Relaxed structures from a DFT study of CH3CH2CH2 adsorbed on Si/Ti-terminated C54-TiSi2(131) (axes a < b < c)

They can include metastable forms and reference structures, such as a clean host or a free molecule. Learned potentials proposed many of the starting structures, and made any amorphous part.

A slab (C3H7Si48Ti24), relaxed in rev-vdW-DF2 with the first 36 atoms held:
82
Lattice="11.2998 0 0 -0.3276 9.7828 0 0 0 25" pbc="T T F"
Ti 2.534 0.134 6.02
Si -0.004 1.211 6
Si 8.731 2.317 6.04
Ti 6.192 3.394 6.02
Si 3.653 4.472 6
Si 1.088 5.578 6.04
Ti 9.849 6.655 6.02
Si 7.311 7.733 6
Si 4.746 8.839 6.04
Si 6.667 0.95 6.575
Si 4.103 2.057 6.615
Ti 1.564 3.134 6.596
Si 10.325 4.211 6.575
Si 7.76 5.317 6.615
Ti 5.221 6.395 6.596
Si 2.682 7.472 6.575
Si 0.117 8.578 6.615
Ti 8.879 9.656 6.596
Si 4.083 0.167 8.302
Si 1.518 1.274 8.342
Ti 10.279 2.351 8.322
Si 7.74 3.428 8.302
Si 5.175 4.535 8.342
Ti 2.636 5.612 8.322
Si 0.098 6.689 8.302
Si 8.832 7.796 8.342
Ti 6.294 8.873 8.322
Si 8.189 1.013 8.918
Ti 5.651 2.09 8.898
Si 3.112 3.168 8.878
Si 0.547 4.274 8.918
Ti 9.308 5.351 8.898
Si 6.769 6.428 8.878
Si 4.204 7.535 8.918
Ti 1.666 8.612 8.898
Si 10.427 9.69 8.878
Si 0.526 2.405 10.624
Si 4.172 5.635 10.62
Si 7.823 8.911 10.618
Si 5.603 0.249 10.672
Ti 3.053 1.316 10.654
Si 9.262 3.515 10.682
Ti 6.697 4.587 10.689
Si 1.599 6.781 10.68
Ti 10.351 7.855 10.677
Si 0.955 0.007 11.248
Ti 9.734 1.043 11.195
Si 7.239 2.135 11.171
Si 10.873 5.413 11.183
Ti 5.736 7.556 11.227
Si 3.235 8.669 11.177
Si 4.629 3.227 11.27
Ti 2.091 4.315 11.326
Si 8.256 6.526 11.28
Ti 7.13 0.272 12.881
Si 4.66 1.311 12.903
Si 2.034 2.398 12.933
Ti 10.805 3.531 12.897
Si 8.347 4.551 12.9
Ti 3.136 6.82 12.856
Si 0.659 7.864 12.927
Si 5.608 5.701 12.998
Si 9.282 9.01 12.962
Ti 9.836 6.548 13.449
Ti 2.239 9.775 13.443
Si 11.258 1.046 13.484
Si 8.766 2.094 13.489
Ti 6.27 3.226 13.462
Si 0.951 5.495 13.46
Si 7.268 7.553 13.484
Si 4.752 8.635 13.522
Si 3.692 4.288 13.617
H 5.849 2.222 15.249
C 3.462 4.284 15.549
H 6.108 4.026 15.64
H 2.381 4.252 15.768
H 3.828 5.269 15.891
C 5.681 3.055 15.983
H 3.704 2.201 16.088
C 4.186 3.171 16.31
H 6.292 2.744 16.842
H 4.063 3.338 17.394

A slab (C3H7Si48Ti24), relaxed in rev-vdW-DF2 with the first 36 atoms held:
82
Lattice="11.2998 0 0 -0.3276 9.7828 0 0 0 25" pbc="T T F"
Ti 2.534 0.134 6.02
Si -0.004 1.211 6
Si 8.731 2.317 6.04
Ti 6.192 3.394 6.02
Si 3.653 4.472 6
Si 1.088 5.578 6.04
Ti 9.849 6.655 6.02
Si 7.311 7.733 6
Si 4.746 8.839 6.04
Si 6.667 0.95 6.575
Si 4.103 2.057 6.615
Ti 1.564 3.134 6.596
Si 10.325 4.211 6.575
Si 7.76 5.317 6.615
Ti 5.221 6.395 6.596
Si 2.682 7.472 6.575
Si 0.117 8.578 6.615
Ti 8.879 9.656 6.596
Si 4.083 0.167 8.302
Si 1.518 1.274 8.342
Ti 10.279 2.351 8.322
Si 7.74 3.428 8.302
Si 5.175 4.535 8.342
Ti 2.636 5.612 8.322
Si 0.098 6.689 8.302
Si 8.832 7.796 8.342
Ti 6.294 8.873 8.322
Si 8.189 1.013 8.918
Ti 5.651 2.09 8.898
Si 3.112 3.168 8.878
Si 0.547 4.274 8.918
Ti 9.308 5.351 8.898
Si 6.769 6.428 8.878
Si 4.204 7.535 8.918
Ti 1.666 8.612 8.898
Si 10.427 9.69 8.878
Si 0.526 2.406 10.621
Si 4.173 5.635 10.623
Si 7.824 8.912 10.617
Si 5.604 0.252 10.676
Ti 3.055 1.315 10.652
Si 9.264 3.515 10.681
Ti 6.697 4.587 10.691
Si 1.6 6.782 10.68
Ti 10.351 7.855 10.675
Si 0.954 0.009 11.246
Ti 9.734 1.045 11.195
Si 7.239 2.134 11.171
Si 10.874 5.414 11.184
Ti 5.738 7.56 11.222
Si 3.237 8.671 11.176
Si 4.626 3.224 11.281
Ti 2.091 4.316 11.328
Si 8.255 6.529 11.28
Ti 7.131 0.275 12.886
Si 4.658 1.32 12.945
Si 2.025 2.39 12.915
Ti 10.81 3.531 12.898
Si 8.353 4.551 12.895
Ti 3.133 6.829 12.858
Si 0.659 7.86 12.919
Si 5.601 5.715 12.993
Si 9.28 9.008 12.956
Ti 9.837 6.549 13.447
Ti 2.235 9.773 13.44
Si 11.252 1.043 13.482
Si 8.765 2.098 13.496
Ti 6.273 3.231 13.454
Si 0.957 5.495 13.468
Si 7.265 7.551 13.493
Si 4.756 8.636 13.516
Si 3.691 4.314 13.619
H 6.657 4.242 15.254
H 5.715 2.663 15.58
C 3.509 4.128 15.555
H 3.253 3.072 15.746
H 2.654 4.734 15.893
C 6.001 3.671 15.965
H 5 5.572 16.204
C 4.767 4.502 16.344
H 6.67 3.471 16.814
H 4.562 4.367 17.42

A slab (C3H7Si48Ti24), relaxed in rev-vdW-DF2 with the first 36 atoms held:
82
Lattice="11.2998 0 0 -0.3276 9.7828 0 0 0 25" pbc="T T F"
Ti 2.534 0.134 6.02
Si -0.004 1.211 6
Si 8.731 2.317 6.04
Ti 6.192 3.394 6.02
Si 3.653 4.472 6
Si 1.088 5.578 6.04
Ti 9.849 6.655 6.02
Si 7.311 7.733 6
Si 4.746 8.839 6.04
Si 6.667 0.95 6.575
Si 4.103 2.057 6.615
Ti 1.564 3.134 6.596
Si 10.325 4.211 6.575
Si 7.76 5.317 6.615
Ti 5.221 6.395 6.596
Si 2.682 7.472 6.575
Si 0.117 8.578 6.615
Ti 8.879 9.656 6.596
Si 4.083 0.167 8.302
Si 1.518 1.274 8.342
Ti 10.279 2.351 8.322
Si 7.74 3.428 8.302
Si 5.175 4.535 8.342
Ti 2.636 5.612 8.322
Si 0.098 6.689 8.302
Si 8.832 7.796 8.342
Ti 6.294 8.873 8.322
Si 8.189 1.013 8.918
Ti 5.651 2.09 8.898
Si 3.112 3.168 8.878
Si 0.547 4.274 8.918
Ti 9.308 5.351 8.898
Si 6.769 6.428 8.878
Si 4.204 7.535 8.918
Ti 1.666 8.612 8.898
Si 10.427 9.69 8.878
Si 0.513 2.377 10.619
Si 4.17 5.649 10.62
Ti 10.37 7.836 10.644
Si 7.835 8.923 10.621
Si 5.606 0.258 10.686
Ti 3.041 1.327 10.684
Si 9.243 3.52 10.68
Ti 6.697 4.59 10.677
Si 1.622 6.774 10.67
Si 7.218 2.151 11.191
Ti 2.081 4.299 11.22
Si 10.88 5.411 11.169
Ti 5.745 7.567 11.205
Si 3.252 8.663 11.174
Ti 9.727 1.05 11.308
Si 4.604 3.261 11.278
Si 8.268 6.529 11.252
Si 0.629 9.76 11.308
Ti 7.159 0.276 12.908
Si 4.687 1.286 12.916
Ti 10.78 3.583 12.862
Si 8.31 4.579 12.917
Ti 3.152 6.8 12.883
Si 0.678 7.813 12.896
Si 9.347 8.91 12.908
Si 1.962 2.454 12.976
Si 5.633 5.737 12.956
Ti 9.878 6.511 13.435
Si 8.643 2.216 13.517
Ti 6.186 3.278 13.451
Si 3.612 4.299 13.49
Si 1.11 5.378 13.532
Si 7.273 7.564 13.479
Si 4.76 8.643 13.505
Ti 2.267 9.76 13.465
Si -0.011 1.117 13.576
H 1.377 8.995 15.274
C 0.187 0.755 15.483
H 2.359 0.928 15.461
H 10.709 0.043 15.806
C 1.575 0.198 15.804
H 0.028 1.698 16.032
C 1.509 9.704 17.284
H 2.515 9.286 17.44
H 0.772 8.986 17.674
H 1.75 0.849 17.868

A slab (C3H7Si48Ti24), relaxed in rev-vdW-DF2 with the first 36 atoms held:
82
Lattice="11.2998 0 0 -0.3276 9.7828 0 0 0 25" pbc="T T F"
Ti 2.534 0.134 6.02
Si -0.004 1.211 6
Si 8.731 2.317 6.04
Ti 6.192 3.394 6.02
Si 3.653 4.472 6
Si 1.088 5.578 6.04
Ti 9.849 6.655 6.02
Si 7.311 7.733 6
Si 4.746 8.839 6.04
Si 6.667 0.95 6.575
Si 4.103 2.057 6.615
Ti 1.564 3.134 6.596
Si 10.325 4.211 6.575
Si 7.76 5.317 6.615
Ti 5.221 6.395 6.596
Si 2.682 7.472 6.575
Si 0.117 8.578 6.615
Ti 8.879 9.656 6.596
Si 4.083 0.167 8.302
Si 1.518 1.274 8.342
Ti 10.279 2.351 8.322
Si 7.74 3.428 8.302
Si 5.175 4.535 8.342
Ti 2.636 5.612 8.322
Si 0.098 6.689 8.302
Si 8.832 7.796 8.342
Ti 6.294 8.873 8.322
Si 8.189 1.013 8.918
Ti 5.651 2.09 8.898
Si 3.112 3.168 8.878
Si 0.547 4.274 8.918
Ti 9.308 5.351 8.898
Si 6.769 6.428 8.878
Si 4.204 7.535 8.918
Ti 1.666 8.612 8.898
Si 10.427 9.69 8.878
Si 0.527 2.409 10.618
Si 4.167 5.646 10.639
Si 7.824 8.919 10.62
Si 5.607 0.246 10.672
Ti 3.042 1.308 10.688
Si 9.247 3.51 10.665
Ti 6.705 4.587 10.664
Si 1.607 6.781 10.674
Ti 10.355 7.858 10.674
Ti 9.733 1.051 11.205
Si 7.226 2.142 11.177
Si 4.627 3.238 11.236
Si 10.83 5.409 11.157
Ti 5.749 7.56 11.209
Si 3.242 8.645 11.194
Si 0.936 0.02 11.266
Si 8.25 6.534 11.29
Ti 2.067 4.33 11.352
Si 0.665 7.828 12.826
Ti 7.129 0.282 12.886
Si 4.682 1.256 12.918
Ti 10.794 3.541 12.871
Si 8.337 4.543 12.899
Ti 3.143 6.773 12.927
Si 1.945 2.409 12.996
Si 5.682 5.742 12.976
Si 9.283 9.002 12.961
Ti 6.23 3.236 13.431
Si 3.792 4.176 13.358
Ti 2.22 9.77 13.444
Si 11.236 1.041 13.52
Si 8.756 2.103 13.525
Ti 9.838 6.536 13.466
Si 7.276 7.597 13.51
Si 4.764 8.611 13.528
Si 0.973 5.49 13.571
H 2.856 6.434 15.191
C 1.837 5.967 15.27
H 10.378 7.529 15.254
H 2.032 5.008 15.783
H 10.415 5.762 15.822
H 1.254 7.954 15.9
C 10.752 6.798 16.023
C 0.98 6.911 16.144
H 10.24 7.132 16.938
H 1.261 6.762 17.2

A slab (C3H7Si48Ti24), relaxed in rev-vdW-DF2 with the first 36 atoms held:
82
Lattice="11.2998 0 0 -0.3276 9.7828 0 0 0 25" pbc="T T F"
Ti 2.534 0.134 6.02
Si -0.004 1.211 6
Si 8.731 2.317 6.04
Ti 6.192 3.394 6.02
Si 3.653 4.472 6
Si 1.088 5.578 6.04
Ti 9.849 6.655 6.02
Si 7.311 7.733 6
Si 4.746 8.839 6.04
Si 6.667 0.95 6.575
Si 4.103 2.057 6.615
Ti 1.564 3.134 6.596
Si 10.325 4.211 6.575
Si 7.76 5.317 6.615
Ti 5.221 6.395 6.596
Si 2.682 7.472 6.575
Si 0.117 8.578 6.615
Ti 8.879 9.656 6.596
Si 4.083 0.167 8.302
Si 1.518 1.274 8.342
Ti 10.279 2.351 8.322
Si 7.74 3.428 8.302
Si 5.175 4.535 8.342
Ti 2.636 5.612 8.322
Si 0.098 6.689 8.302
Si 8.832 7.796 8.342
Ti 6.294 8.873 8.322
Si 8.189 1.013 8.918
Ti 5.651 2.09 8.898
Si 3.112 3.168 8.878
Si 0.547 4.274 8.918
Ti 9.308 5.351 8.898
Si 6.769 6.428 8.878
Si 4.204 7.535 8.918
Ti 1.666 8.612 8.898
Si 10.427 9.69 8.878
Si 0.511 2.377 10.628
Si 4.167 5.66 10.622
Si 7.843 8.941 10.635
Si 5.601 0.253 10.672
Ti 3.048 1.325 10.663
Si 9.255 3.516 10.666
Ti 6.695 4.598 10.674
Si 1.62 6.769 10.674
Ti 10.358 7.831 10.682
Si 7.189 2.151 11.166
Ti 2.096 4.295 11.189
Si 10.878 5.393 11.204
Ti 5.747 7.572 11.192
Si 3.245 8.663 11.171
Si 0.646 9.75 11.226
Si 4.591 3.271 11.272
Si 8.255 6.547 11.277
Ti 9.706 1.079 11.392
Si 8.296 4.563 12.804
Ti 7.152 0.314 12.912
Si 4.677 1.283 12.901
Ti 10.798 3.505 12.905
Ti 3.144 6.809 12.883
Si 0.685 7.763 12.927
Si 2.03 2.489 12.974
Si 5.639 5.76 12.98
Si 9.273 8.906 13.015
Si 0.157 0.897 13.341
Ti 6.164 3.288 13.404
Ti 2.248 9.748 13.425
Si 3.63 4.339 13.491
Si 1.136 5.324 13.486
Ti 9.857 6.472 13.519
Si 7.216 7.593 13.505
Si 4.779 8.633 13.517
Si 8.618 2.305 13.693
H 10.794 3.239 15.012
C 9.758 2.836 15.226
H 8.673 5.662 15.206
H 9.988 1.872 15.715
H 10.419 5.505 15.789
C 9.354 5.3 16.015
H 8.045 3.612 16.349
C 9.129 3.802 16.261
H 9.083 5.894 16.899
H 9.556 3.563 17.25
